Relaxed structures: amorphous SiO2/HfO2 with an oxide layer of 50% Bi and 50% Na

Each slab has the added oxide between SiO2 below and HfO2 above. Learned potentials melted, quenched and relaxed it. DFT then relaxed only its middle, for up to 12 steps.

A slab (Bi4Hf24Na4O104Si24), relaxed in r2SCAN:
160
Lattice="10.5 0 0 0 10.5 0 0 0 29" pbc="T T F"
O 8.537 1.519 5.324
O 7.318 6.586 5.426
O 7.627 9.33 5.361
O 8.149 4.062 5.599
O 9.685 7.836 5.557
O 0.241 3.421 5.667
O 1.026 5.926 5.831
Si 9.214 2.897 5.984
O 5.529 4.662 5.971
Si 8.112 7.9 5.991
Si 7.677 0.293 6.055
O 2.837 4.144 6.219
Si 7.079 5.138 6.161
Si 0.442 7.311 6.409
O 6.146 0.677 6.489
Si 1.261 4.443 6.468
O 1.574 8.473 6.675
Si 4.309 4.074 6.897
O 4.557 2.524 7.209
O 8.451 0.153 7.473
O 9.367 2.627 7.582
O 7.882 7.853 7.612
Si 5.653 1.527 7.808
O 7.405 5.312 7.753
O 10.353 6.924 7.86
O 3.285 7.091 7.973
O 0.984 4.418 8.088
Si 2.449 8.462 8.059
Si 8.473 1.536 8.341
O 4.376 4.827 8.332
O 7.002 2.208 8.411
O 3.362 9.729 8.407
Si 7.291 6.694 8.601
O 5.745 7.101 8.749
Si 4.351 6.326 8.908
O 5.13 0.843 9.147
O 1.48 8.399 9.342
Si 0.1 7.562 9.371
Si 0.646 4.601 9.651
Si 3.909 10.48 9.668
O 9.117 0.943 9.752
O 8.039 6.529 10.01
O 9.673 8.726 10.088
O 0.413 6.168 10.16
O 2.735 0.852 10.332
O 1.967 3.934 10.312
O 9.885 3.822 10.384
O 3.88 6.282 10.453
O 4.465 9.35 10.648
Si 9.535 10.236 10.777
O 0.473 0.141 11.549
O 6.02 5.688 11.468
Si 7.521 6.234 11.543
Si 2.002 0.727 11.767
Si 2.087 3.829 11.914
O 8.326 10.069 11.876
Si 9.711 4.065 12.014
Si 4.47 6.041 12.051
O 8.593 5.223 12.226
Si 4.247 9.151 12.222
O 3.417 4.653 12.333
O 2.082 2.246 12.386
O 7.537 7.622 12.362
O 0.724 4.558 12.488
O 3.825 7.624 12.503
O 2.999 10.197 12.647
Si 7.337 9.157 12.823
O 5.719 9.55 12.828
O 9.345 2.738 12.873
Na 1.524 7.242 12.949
O 4.974 5.865 13.69
O 7.737 9.286 14.373
Si 9.577 2.489 14.511
Bi 4.308 3.995 14.616
O 1.263 8.677 14.758
O 0.438 1.522 14.886
O 2.31 4.551 14.939
O 8.335 1.681 15.143
O 10.118 3.841 15.158
Bi 10.272 9.911 15.348
Na 3.018 10.194 15.276
Bi 6.75 0.242 15.722
Bi 5.829 6.993 15.682
O 3.158 1.939 15.94
Hf 1.464 3.164 16.036
Na 1.677 6.77 15.974
O 4.533 8.593 15.963
O 4.6 5.323 16.181
O 7.96 9.909 17.163
O 0.119 10.06 17.558
O 5.392 0.143 17.688
O 0.219 3.62 17.678
O 2.693 3.603 17.724
O 7.955 3.714 17.694
O 2.833 10.352 17.727
Na 9.249 1.769 17.797
O 0.097 6.926 17.798
O 2.886 6.92 17.831
O 8.087 6.873 17.75
O 5.212 3.357 17.912
O 5.42 6.955 17.87
Hf 3.924 1.709 17.965
Hf 3.98 8.687 18.097
Hf 9.197 5.142 18.192
Hf 4.037 5.164 18.223
Hf 9.245 8.55 18.206
O 7.713 1.595 19.335
Hf 6.722 3.365 19.277
Hf 1.353 10.457 19.284
Hf 6.593 0.015 19.374
O 2.541 1.699 19.41
Hf 1.336 3.406 19.392
Hf 1.445 6.916 19.372
Hf 6.726 6.915 19.405
O 2.478 8.692 19.564
O 7.774 8.736 19.561
O 2.531 5.175 19.653
O 7.83 5.202 19.704
O 5.213 8.725 19.738
O 0.105 1.647 19.774
O 5.192 1.601 19.802
O 10.488 5.145 19.807
O 5.298 5.226 19.792
O 10.468 8.688 19.806
O 1.146 3.421 21.474
O 6.394 3.426 21.454
O 1.145 6.926 21.477
O 6.392 6.93 21.456
O 1.146 10.428 21.476
O 6.391 10.437 21.452
O 3.864 3.429 21.658
O 9.119 3.423 21.662
O 3.862 6.93 21.654
O 9.119 6.927 21.665
O 3.862 10.43 21.656
O 9.118 10.426 21.66
Hf 4.981 1.68 21.937
Hf 4.98 5.18 21.937
Hf 4.979 8.681 21.935
Hf 10.236 1.675 21.957
Hf 10.234 5.175 21.959
Hf 10.235 8.678 21.959
Hf 7.642 3.424 23.043
Hf 7.642 6.928 23.044
Hf 7.642 10.428 23.041
Hf 2.401 3.426 23.056
Hf 2.401 6.927 23.057
Hf 2.401 10.427 23.057
O 1.105 1.679 23.434
O 6.349 1.684 23.413
O 1.104 5.177 23.433
O 6.348 5.181 23.41
O 1.105 8.679 23.434
O 6.349 8.687 23.406
O 3.55 1.676 23.474
O 8.791 1.674 23.475
O 3.548 5.179 23.472
O 8.788 5.174 23.474
O 3.549 8.677 23.473
O 8.789 8.678 23.477

A slab (Bi4Hf24Na4O104Si24), relaxed in r2SCAN:
160
Lattice="10.5 0 0 0 10.5 0 0 0 29" pbc="T T F"
O 0.289 7.352 5.33
O 8.168 8.371 5.329
O 7.539 0.433 5.489
O 8.546 5.795 5.538
O 2.95 8.216 5.535
O 5.524 9.154 5.46
O 7.878 3.098 5.864
Si 9.219 7.242 5.863
Si 7.068 9.426 5.93
O 3.415 0.221 6.191
O 10.325 4.081 6.235
Si 4.06 9.236 6.19
O 9.895 1.526 6.257
Si 1.636 7.568 6.256
Si 8.265 1.59 6.366
O 1.94 2.366 6.384
Si 8.732 4.411 6.357
Si 0.412 2.685 6.8
O 2.099 6.208 7.029
Si 2.875 1.327 7.234
O 1.203 8.597 7.446
O 9.375 7.399 7.481
O 7.112 9.356 7.562
O 4.313 8.902 7.741
O 7.849 1.303 7.944
O 4.19 2.051 7.88
O 8.316 4.594 7.901
Si 10.303 8.498 8.244
O 9.588 9.929 8.194
O 1.874 0.763 8.424
O 0.317 2.795 8.429
O 5.764 4.244 8.43
O 3.12 4.274 8.454
Si 2.657 5.803 8.504
Si 8.041 10.284 8.53
Si 4.426 3.384 8.783
O 3.954 6.67 8.96
Si 7.236 4.422 9.062
Si 4.05 8.286 9.237
Si 0.919 1.659 9.433
O 1.415 5.801 9.518
O 0.114 8.279 9.834
O 2.655 8.736 9.918
O 7.465 5.719 10.023
O 7.476 3.148 10.053
O 7.702 10.456 10.075
O 10.213 0.89 10.186
O 4.54 2.891 10.3
O 5.199 8.644 10.334
O 1.749 2.287 10.659
Si 1.369 8.546 10.907
Si 8.916 0.491 11.029
O 9.944 5.439 11.146
Si 1.041 5.685 11.075
Si 8.378 5.739 11.359
O 4.916 0.474 11.479
Si 4.715 2.048 11.659
Si 7.473 2.993 11.66
O 1.462 7.094 11.742
Si 5.187 9.373 11.822
O 1.831 4.541 11.895
O 9.152 9.675 11.906
O 8.492 1.762 11.96
Si 1.958 2.922 12.141
O 8.125 7.118 12.106
O 1.312 9.597 12.082
O 7.894 4.449 12.276
O 6.063 2.647 12.356
O 6.699 9.274 12.535
O 3.473 2.488 12.604
Si 8.172 8.624 12.708
O 4.241 8.853 12.959
O 1.028 2.507 13.369
Na 2.385 8.128 13.69
O 8.976 8.567 14.094
Bi 10.488 10.248 14.069
Bi 9.797 3.594 14.402
Na 5.408 9.813 14.686
O 9.475 1.613 14.927
Bi 6.088 5.005 14.93
O 7.538 3.496 15.386
Na 2.471 2.939 15.56
O 7.132 6.785 15.724
Na 9.682 6.929 15.695
O 0.719 9.288 15.743
O 7.439 10.137 15.753
O 0.497 4.147 15.975
O 4.446 4.228 16.009
Hf 8.037 1.436 16.393
Hf 7.179 8.462 16.809
O 5.173 9.118 16.955
O 9.191 8.247 17.424
O 6.384 1.602 17.469
O 2.073 0.415 17.733
O 9.328 0.45 17.666
O 9.053 2.926 17.663
O 2.019 5.696 17.807
O 5.294 6.108 17.75
O 2.164 8.363 17.791
Hf 0.344 9.518 17.792
Hf 3.85 4.645 17.93
O 9.251 5.598 17.863
O 2.317 3.161 17.974
Hf 0.429 4.321 18.058
Bi 7.356 4.329 18.098
Hf 3.674 9.602 18.117
O 7.159 8.105 18.843
O 4.912 3.38 18.979
Hf 9.08 7.065 19.237
Hf 1.997 1.674 19.316
Hf 9.136 1.635 19.378
Hf 5.881 1.704 19.389
Hf 2.044 7.008 19.356
Hf 5.557 7.029 19.445
O 0.276 8.188 19.418
O 0.333 2.89 19.517
O 3.958 0.62 19.612
O 3.961 8.301 19.583
O 7.517 2.956 19.724
O 0.417 0.36 19.763
O 0.411 5.663 19.808
O 3.774 5.71 19.83
O 7.361 5.777 19.837
O 7.462 0.414 19.876
O 2.152 1.58 21.492
O 5.648 1.576 21.49
O 9.151 1.574 21.49
O 2.144 6.828 21.486
O 5.651 6.825 21.488
O 9.153 6.825 21.488
O 2.149 4.301 21.681
O 5.651 4.3 21.682
O 9.151 4.296 21.677
O 5.65 9.55 21.68
O 9.151 9.549 21.679
O 2.151 9.553 21.683
Hf 0.401 0.169 21.973
Hf 3.901 0.17 21.974
Hf 7.401 0.167 21.972
Hf 0.399 5.419 21.97
Hf 3.9 5.417 21.969
Hf 7.402 5.416 21.97
Hf 2.15 2.834 23.074
Hf 5.65 2.832 23.073
Hf 9.151 2.833 23.072
Hf 2.149 8.082 23.07
Hf 5.65 8.082 23.07
Hf 9.151 8.081 23.071
O 0.401 1.542 23.445
O 3.901 1.542 23.447
O 7.4 1.541 23.442
O 0.4 6.79 23.444
O 3.896 6.792 23.437
O 7.402 6.791 23.44
O 0.398 3.983 23.499
O 3.9 3.984 23.499
O 7.402 3.983 23.5
O 0.399 9.233 23.5
O 3.901 9.232 23.5
O 7.399 9.232 23.499

A slab (Bi4Hf24Na4O104Si24), relaxed in r2SCAN:
160
Lattice="10.5 0 0 0 10.5 0 0 0 29" pbc="T T F"
O 8.62 4.161 5.204
O 5.714 4.137 5.396
O 0.747 5.16 5.362
O 2.702 7.331 5.489
O 5.277 7.773 5.676
O 3.892 2.138 5.824
O 7.341 6.293 5.813
Si 7.195 4.681 5.874
Si 10.064 4.243 6.023
O 3.81 9.864 6.001
O 3.202 4.806 6.112
Si 2.022 5.938 6.079
Si 4.367 3.67 6.247
Si 3.845 8.242 6.244
O 0.061 2.708 6.373
Si 6.628 7.547 6.529
O 7.486 8.92 6.462
O 9.301 0.423 6.642
Si 3.911 0.792 6.782
Si 8.727 9.537 7.293
O 7.202 4.192 7.412
O 9.757 8.275 7.375
Si 9.943 1.676 7.497
O 9.688 4.899 7.475
O 1.394 6.51 7.461
O 2.667 0.768 7.792
O 5.21 1.019 7.778
O 4.679 3.568 7.836
O 3.847 7.892 7.848
O 6.277 7.185 8.096
Si 0.535 7.675 8.182
Si 8.517 4.153 8.332
O 8.979 2.593 8.448
O 1.433 8.998 8.425
O 0.371 0.977 8.628
O 8.257 10.079 8.743
Si 1.675 0.043 8.829
Si 5.148 2.332 8.764
Si 4.896 7.31 8.954
O 6.532 2.595 9.556
O 8.266 5 9.627
O 4.237 5.972 9.631
O 10.479 7.117 9.595
O 4.01 2.248 9.905
O 5.041 8.377 10.161
O 2.303 0.077 10.296
Si 8.396 9.968 10.408
O 1.786 5.768 10.881
Si 3.393 5.726 11.013
O 7.792 8.564 10.966
O 7.629 0.774 11.083
Si 7.004 2.271 11.082
Si 0.389 6.587 11.062
O 9.897 9.992 11.054
Si 8.313 4.993 11.224
Si 4.115 2.7 11.446
O 8.014 3.431 11.628
O 3.794 4.277 11.641
O 9.803 5.506 11.633
O 7.17 6.05 11.666
Si 4.634 8.31 11.729
Si 2.698 0.198 11.85
O 5.626 2.361 11.972
O 3.746 6.976 11.992
O 0.517 7.838 12.088
O 3.089 1.737 12.239
Si 7.389 7.586 12.233
O 3.938 9.693 12.159
Si 0.074 9.4 12.459
O 5.926 8.175 12.685
O 1.454 10.24 12.718
O 8.391 7.48 13.422
O 9.802 9.679 13.816
Bi 8.623 1.224 14.514
O 7.074 2.706 14.527
Bi 1.266 5.778 14.663
Na 5.183 9.205 14.657
O 4.203 0.743 15.007
Bi 5.084 2.664 15.025
O 7.334 10.264 15.222
O 9.787 5.695 15.319
O 1.459 7.665 15.41
Bi 8.876 7.623 15.492
Na 0.808 9.786 15.793
Na 7.904 4.543 15.974
O 7.04 6.729 15.983
O 4.191 7.418 16.11
O 2.313 5.253 16.398
O 8.949 1.387 16.633
O 5.74 1.744 16.859
Hf 3.769 0.673 17.005
O 2.48 2.15 16.975
Hf 7.221 0.094 17.237
Hf 2.401 7.429 17.285
Hf 5.717 7.526 17.302
O 5.406 9.594 17.367
O 2.771 9.614 17.622
O 0.571 8.412 17.844
Hf 2.43 3.903 17.934
O 7.755 8.747 17.871
O 7.605 3.71 18.143
O 0.26 3.832 18.149
O 4.429 3.852 18.06
Hf 9.372 2.327 18.495
O 1.78 6.081 18.724
O 4.101 7.561 18.662
Hf 5.739 2.534 18.826
O 0.108 0.878 18.87
O 7.488 1.248 18.86
O 4.441 0.93 19.008
O 6.621 6.427 18.959
Hf 0.622 9.567 19.382
Hf 4.218 9.405 19.494
Hf 7.659 4.851 19.741
O 9.168 6.264 19.74
Hf 7.829 7.95 19.735
Hf 0.477 5.085 19.84
Na 4.158 5.74 20.042
O 2.177 3.945 20.062
O 9.342 3.653 20.216
O 6.032 8.896 20.208
O 5.981 3.864 20.287
O 9.435 8.998 20.251
O 2.395 9.163 20.256
O 0.654 2.183 21.887
O 4.152 2.188 21.884
O 7.661 2.183 21.886
O 0.657 7.432 21.894
O 4.156 7.436 21.892
O 7.665 7.431 21.895
O 0.655 4.71 22.087
O 4.157 4.715 22.079
O 7.658 4.711 22.084
O 0.653 9.96 22.089
O 4.154 9.962 22.084
O 7.657 9.958 22.088
Hf 2.406 3.6 22.368
Hf 5.906 3.601 22.367
Hf 9.407 3.598 22.372
Hf 2.403 8.848 22.377
Hf 5.905 8.849 22.376
Hf 9.407 8.846 22.38
Hf 0.654 0.937 23.474
Hf 4.154 0.938 23.468
Hf 7.655 0.935 23.472
Hf 0.657 6.183 23.479
Hf 4.158 6.184 23.474
Hf 7.66 6.182 23.477
O 2.403 2.233 23.843
O 5.903 2.231 23.838
O 9.404 2.231 23.848
O 5.908 7.48 23.848
O 2.41 5.037 23.896
O 5.907 5.038 23.895
O 9.406 5.036 23.9
O 2.405 7.48 23.85
O 9.41 7.478 23.857
O 2.405 10.292 23.899
O 5.903 10.291 23.897
O 9.403 10.29 23.902

A slab (Bi4Hf24Na4O104Si24), relaxed in r2SCAN:
160
Lattice="10.5 0 0 0 10.5 0 0 0 29" pbc="T T F"
O 3.919 6.022 5.345
O 6.755 5.609 5.355
O 9.316 6.219 5.362
O 10.026 8.776 5.361
O 8.464 3.611 5.529
O 1.366 6.71 5.527
O 8.96 0.891 5.744
Si 8.218 5.173 5.928
Si 10.4 7.28 5.929
O 2.693 2.35 6.042
Si 5.292 5.45 6.028
O 5.055 3.831 6.096
O 0.951 0.298 6.209
Si 9.948 10.167 6.211
Si 8.991 2.382 6.448
Si 2.692 6.386 6.379
O 4.995 1.237 6.736
Si 4.161 2.634 6.713
O 0.071 2.704 6.721
Si 1.38 1.749 6.807
O 3.12 7.67 7.273
O 5.299 9.043 7.347
O 5.401 6.365 7.395
O 2.547 5.173 7.472
O 8.339 5.241 7.547
O 10.437 7.407 7.56
O 9.418 9.768 7.71
O 8.08 2.36 7.802
Si 5.199 0.071 7.862
Si 4.609 7.704 7.93
O 3.86 3.095 8.236
O 1.715 1.569 8.37
O 6.625 0.3 8.57
Si 9.597 8.398 8.559
O 3.906 0.121 8.841
Si 3.162 4.442 8.8
O 8.208 7.57 8.829
Si 8.342 5.941 8.988
Si 7.703 1.396 9.066
Si 2.743 0.982 9.502
O 4.628 7.809 9.53
O 4.147 5.316 9.703
O 1.946 4.043 9.839
O 7.011 5.444 9.792
O 8.944 0.718 9.88
O 9.616 5.569 9.903
O 9.994 8.833 10.088
O 7.043 2.365 10.177
O 1.898 10.485 10.455
O 3.356 2.076 10.581
Si 4.169 6.68 10.599
Si 9.311 10.058 10.967
Si 2.3 3.186 11.185
O 2.766 7.058 11.227
Si 6.659 5.55 11.375
Si 9.399 5.273 11.496
Si 7.521 2.89 11.614
O 8.981 3.678 11.638
O 5.373 6.462 11.678
O 1.177 2.166 11.814
Si 1.447 0.523 11.925
O 8.028 9.743 11.899
O 6.414 4.039 11.973
O 8.061 6.075 12.045
O 10.415 10.491 12.081
O 0.195 5.704 12.289
O 2.777 4.152 12.363
O 7.706 1.738 12.732
Bi 1.358 7.422 12.667
O 2.377 0.016 13.111
Si 7.501 0.111 13.23
Na 9.946 2.426 13.381
O 5.928 10.37 13.366
Si 2.392 4.568 13.925
O 2.275 6.222 14.059
Bi 4.236 0.861 14.188
O 1.005 3.865 14.378
O 8.396 10.375 14.547
Bi 7.154 4.13 14.845
O 3.693 4.231 14.787
O 9.046 3.311 15.401
O 5.706 2.716 15.57
O 4.226 9.911 15.667
O 2.272 2.027 15.934
O 7.367 5.767 16.149
Na 3.565 6.384 16.133
Hf 0.479 3.104 16.224
Na 9.627 6.287 16.269
Hf 3.821 3.194 16.554
Hf 8.768 9.948 16.62
Na 1.909 10.329 16.73
O 10.182 8.486 16.812
O 2.082 4.415 16.948
O 7.186 8.578 16.923
O 10.194 1.255 16.999
O 7.08 0.511 17.19
Hf 5.448 9.816 17.241
O 4.934 4.828 17.344
O 4.581 1.391 17.547
O 4.846 7.792 17.58
O 10.27 4.476 17.697
Hf 6.827 6.711 17.803
Bi 7.021 2.546 17.901
O 1.989 8.16 18.454
O 8.71 6.813 18.614
O 9.11 9.967 18.62
O 1.925 1.03 18.702
O 7.175 4.799 18.788
Hf 10.415 8.223 18.843
O 3.331 3.333 18.941
Hf 1.676 4.634 18.905
Hf 10.363 1.099 19.098
O 8.756 2.622 19.152
O 4.639 9.865 19.202
Hf 3.712 1.323 19.335
Hf 4.958 4.668 19.3
Hf 9.129 4.741 19.324
Hf 3.747 7.859 19.277
O 3.21 5.897 19.366
O 0.419 6.15 19.716
O 5.669 6.584 19.724
O 5.669 2.73 19.756
O 0.63 3.096 19.786
O 0.599 9.826 19.902
O 4.447 1.12 21.404
O 9.697 1.125 21.402
O 4.451 4.621 21.405
O 9.7 4.626 21.404
O 4.452 8.126 21.407
O 9.704 8.118 21.405
O 1.722 1.119 21.598
O 6.971 1.121 21.601
O 1.726 4.621 21.6
O 6.975 4.622 21.599
O 1.73 8.12 21.599
O 6.978 8.119 21.601
Hf 0.608 2.871 21.886
Hf 5.857 2.871 21.888
Hf 0.61 6.371 21.889
Hf 5.861 6.37 21.889
Hf 0.61 9.868 21.885
Hf 5.858 9.869 21.89
Hf 3.193 1.119 22.987
Hf 8.442 1.121 22.986
Hf 3.193 4.618 22.989
Hf 8.445 4.621 22.988
Hf 3.196 8.119 22.99
Hf 8.447 8.119 22.989
O 2.044 2.868 23.415
O 4.484 2.87 23.357
O 7.294 2.872 23.416
O 9.735 2.873 23.355
O 2.046 6.37 23.418
O 4.488 6.368 23.358
O 7.298 6.37 23.418
O 9.738 6.37 23.36
O 2.046 9.868 23.414
O 4.488 9.871 23.362
O 7.296 9.869 23.415
O 9.737 9.872 23.353

A slab (Bi4Hf24Na4O104Si24), relaxed in r2SCAN:
160
Lattice="10.5 0 0 0 10.5 0 0 0 29" pbc="T T F"
O 10.09 9.16 5.287
O 9.346 1.275 5.371
O 10.116 6.56 5.357
O 9.196 4.045 5.503
O 2.081 8.043 5.597
Si 0.441 7.893 5.868
O 7.469 5.895 6.037
Si 9.087 5.543 6.148
Si 9.2 10.285 6.063
O 4.703 9.292 6.187
O 7.614 9.796 6.16
Si 9.341 2.633 6.292
O 4.55 5.86 6.344
O 5.853 1.203 6.353
Si 3.198 8.731 6.669
Si 6.062 10.117 6.699
O 5.995 3.833 6.814
Si 6.083 5.442 6.811
O 0.166 2.857 7.194
Si 6.465 2.39 7.296
O 8.076 2.392 7.272
O 2.293 9.936 7.263
Si 3.392 6.002 7.545
O 0.282 7.858 7.51
O 10.027 10.475 7.468
O 1.754 5.787 7.612
O 9.614 5.577 7.725
O 3.493 7.612 7.822
Si 1.002 10.329 8.163
O 6.267 6.156 8.254
Si 0.398 6.431 8.32
O 6.15 9.936 8.315
O 3.85 4.76 8.515
O 1.461 1.271 8.744
Si 0.568 2.601 8.736
O 6.029 2.026 8.814
O 1.566 3.702 9.405
Si 6.293 0.568 9.498
O 0.909 9.376 9.493
O 9.756 2.407 9.674
Si 6.294 6.723 9.716
O 0.185 6.811 9.847
Si 3.01 4.318 9.883
O 7.742 0.703 10.215
O 5.634 8.004 10.16
Na 3.557 8.648 10.385
O 5.089 0.209 10.503
Si 0.427 8.272 10.596
O 4.012 3.31 10.69
O 7.065 5.732 10.679
O 2.769 5.631 10.756
Si 8.933 1.64 10.851
O 9.597 8.665 11.42
O 1.658 8.047 11.584
O 9.917 0.692 11.711
O 8.331 2.737 11.873
Si 4.748 0.412 12.075
Si 4.596 3.313 12.218
O 3.168 0.461 12.269
Si 6.839 5.638 12.302
O 5.388 1.881 12.488
O 5.606 4.577 12.499
O 4.045 7.428 12.454
Si 9.528 9.848 12.593
Bi 2.286 6.405 12.708
O 6.559 7.112 12.914
O 5.435 9.674 12.887
O 8.179 5.057 12.963
O 3.355 3.43 13.241
Si 8.602 3.497 13.299
Si 5.251 8.078 13.269
O 8.215 9.929 13.441
O 0.325 9.633 13.583
Bi 2.24 1.667 13.762
O 10.097 3.378 13.891
Na 6.728 0.833 14.321
O 7.582 2.977 14.461
O 2.183 8.132 14.683
Na 7.835 8.207 14.84
O 5.114 7.993 14.865
Si 0.662 8.688 14.868
O 10.193 7.38 14.995
O 3.648 1.185 15.189
Bi 6.347 4.483 15.588
O 7.715 6.051 15.704
O 3.318 5.699 15.757
Bi 10.061 2.345 15.898
Hf 3.562 7.681 16.14
O 1.675 2.782 16.204
O 0.632 9.644 16.181
Hf 9.504 6.17 16.514
O 9.37 4.098 16.733
Hf 2.725 4.343 17.044
O 3.989 9.53 16.986
Hf 3.269 0.915 17.15
O 6.936 3.259 17.215
O 1.016 5.356 17.333
O 7.455 10.029 17.331
O 9.405 7.977 17.53
O 4.855 4.627 17.619
O 4.96 7.361 17.595
O 5.157 0.939 18.017
O 2.05 7.68 17.991
Hf 0.656 9.123 18.14
Hf 5.792 9.339 18.078
O 3.377 2.708 18.242
O 9.544 2.013 18.272
O 1.831 0.22 18.352
O 8.516 5.828 18.353
Hf 5.497 2.86 18.617
Hf 8.553 3.793 18.687
Hf 8.232 0.592 18.97
Hf 5.146 6.064 19.09
Hf 1.245 6.098 19.197
Na 1.151 2.148 19.413
O 3.135 5.308 19.424
Hf 8.565 7.518 19.384
O 6.552 7.594 19.364
O 7.241 2.276 19.463
O 9.771 9.899 19.529
O 6.514 4.641 19.62
O 10.317 4.519 19.668
O 6.658 10.051 19.744
O 0.037 7.533 19.763
O 1.421 0.816 21.284
O 4.933 0.811 21.288
O 8.433 0.815 21.286
O 1.416 6.064 21.281
O 4.932 6.06 21.283
O 8.42 6.066 21.284
O 1.421 3.54 21.475
O 4.924 3.534 21.473
O 8.422 3.539 21.477
O 1.427 8.79 21.471
O 4.929 8.787 21.476
O 8.428 8.789 21.481
Hf 3.173 4.654 21.762
Hf 6.673 4.657 21.767
Hf 10.171 4.658 21.765
Hf 3.178 9.906 21.768
Hf 6.68 9.906 21.77
Hf 10.177 9.91 21.768
Hf 1.422 2.073 22.866
Hf 4.925 2.073 22.867
Hf 8.425 2.072 22.867
Hf 1.424 7.324 22.861
Hf 4.927 7.32 22.865
Hf 8.426 7.32 22.869
O 3.175 0.781 23.235
O 6.681 0.782 23.239
O 10.178 0.782 23.242
O 3.174 6.031 23.227
O 6.675 6.031 23.241
O 10.171 6.032 23.237
O 3.174 3.222 23.293
O 6.671 3.224 23.296
O 10.172 3.224 23.294
O 3.175 8.47 23.293
O 6.675 8.472 23.298
O 10.18 8.473 23.294

A slab (Bi4Hf24Na4O104Si24), relaxed in r2SCAN:
160
Lattice="10.5 0 0 0 10.5 0 0 0 29" pbc="T T F"
O 8.869 8.301 5.244
O 10.175 5.834 5.365
O 0.759 0.532 5.502
O 0.396 3.266 5.547
O 6.502 7.397 5.492
O 6.655 10.052 5.494
O 6.299 2.237 5.631
O 8.28 4 5.646
O 0.887 8.255 5.806
Si 10.03 7.358 5.932
Si 7.415 8.677 5.889
Si 9.808 4.388 6.04
O 5.803 4.938 6.043
Si 6.811 3.659 6.237
Si 0.844 1.93 6.352
Si 6.358 0.833 6.476
Si 0.954 9.727 6.487
Si 6.037 6.415 6.687
O 2.39 1.992 6.915
O 4.859 0.7 7.192
O 2.43 9.941 7.155
O 4.779 7.23 7.329
O 7.738 0.859 7.374
O 9.678 7.114 7.495
O 7.6 8.695 7.531
O 10.159 9.803 7.51
Si 3.263 0.778 7.626
O 10.222 1.77 7.552
O 9.866 4.404 7.655
O 6.827 3.411 7.834
O 7.197 6.24 7.845
Si 9.21 0.554 8.021
Si 8.287 7.394 8.264
O 2.878 5.903 8.396
O 4.265 3.652 8.653
Si 3.914 7.117 8.672
O 1.526 3.7 8.845
Si 0.001 4.196 9.095
Si 2.921 4.448 9.126
Si 5.89 3.531 9.181
O 2.929 8.296 9.18
O 3.037 0.924 9.25
O 9.095 0.469 9.604
O 8.605 7.561 9.814
O 9.646 3.125 9.925
O 10.441 5.576 9.939
O 4.95 6.987 9.921
O 6.242 4.839 10.072
O 6.343 2.329 10.175
O 0.546 8.07 10.422
Si 9.719 1.657 10.575
Si 9.916 6.936 10.606
Si 2.13 8.319 10.592
Si 2.333 0.821 10.731
O 2.877 4.711 10.708
O 0.762 1.258 10.773
Si 5.741 6.053 11
O 2.364 9.766 11.235
Na 7.792 9.663 11.414
O 8.582 1.603 11.696
Si 6.985 2.132 11.708
O 6.891 6.905 11.725
O 2.66 7.227 11.676
O 3.119 1.647 11.847
Si 3.087 5.664 11.98
O 9.445 6.749 12.124
O 6.274 0.769 12.227
O 4.708 5.667 12.193
O 6.94 3.427 12.628
Si 8.009 6.91 12.933
O 2.378 5.155 13.29
Si 3.102 1.572 13.507
O 7.981 8.412 13.577
Na 3.199 8.468 13.842
O 3.863 0.208 14.014
O 1.568 1.575 14.03
O 3.953 2.835 14.014
O 9.421 2.959 14.014
O 7.804 5.799 14.051
Bi 6.045 0.257 14.285
Hf 7.667 3.756 14.555
Hf 3.619 4.631 14.798
O 6.738 2.019 15.085
O 3.974 6.676 15.051
Bi 0.261 2.434 15.444
O 5.602 4.521 15.563
Bi 8.504 8.264 15.778
O 2.325 4.13 16.185
O 9.422 10.053 16.196
O 8.791 4.127 16.329
Bi 5.531 6.477 16.434
O 6.659 9.152 16.352
Na 5.697 2.671 16.929
O 7.975 6.477 17.792
O 4.54 0.584 17.9
O 0.658 1.001 17.912
O 4.016 5.833 17.884
O 0.717 6.137 17.923
O 7.641 1.027 18.003
Hf 9.355 4.96 18.026
Hf 2.223 4.717 18.132
Na 2.355 9.958 18.099
Hf 6.225 9.98 18.193
Hf 9.486 10.381 18.206
O 0.466 3.692 18.526
O 0.1 8.852 18.719
O 5.574 8.164 18.797
O 7.969 9.118 19.024
O 2.817 3.026 19.056
O 5.737 2.974 19.206
O 8.433 3.805 19.276
O 2.672 8.221 19.408
Hf 4.263 1.696 19.575
Hf 0.925 2.016 19.564
Hf 4.174 6.959 19.62
Hf 7.581 7.224 19.585
Hf 0.865 7.313 19.585
Hf 7.508 2.183 19.657
O 9.518 1.044 20.009
O 2.428 5.74 20.049
O 9.446 6.297 20.021
O 5.991 0.521 20.122
O 2.446 0.728 20.118
O 6.006 6.045 20.16
O 0.713 1.917 21.737
O 4.217 1.912 21.736
O 7.721 1.916 21.74
O 0.717 7.167 21.749
O 4.219 7.162 21.745
O 7.724 7.165 21.744
O 0.72 4.64 21.945
O 4.216 4.636 21.934
O 7.722 4.639 21.939
O 0.721 9.887 21.936
O 4.222 9.885 21.931
O 7.725 9.887 21.934
Hf 2.471 0.502 22.216
Hf 5.973 0.503 22.22
Hf 9.472 0.506 22.223
Hf 2.47 5.754 22.232
Hf 5.969 5.753 22.226
Hf 9.471 5.756 22.233
Hf 0.718 3.164 23.327
Hf 4.217 3.164 23.322
Hf 7.719 3.167 23.326
Hf 0.722 8.421 23.331
Hf 4.223 8.418 23.326
Hf 7.724 8.419 23.327
O 2.467 1.871 23.687
O 5.968 1.872 23.692
O 9.469 1.874 23.697
O 5.966 4.313 23.749
O 2.471 7.125 23.703
O 5.974 7.123 23.697
O 9.47 7.126 23.707
O 2.474 9.568 23.75
O 5.972 9.565 23.748
O 2.471 4.313 23.759
O 9.468 4.316 23.759
O 9.472 9.57 23.754
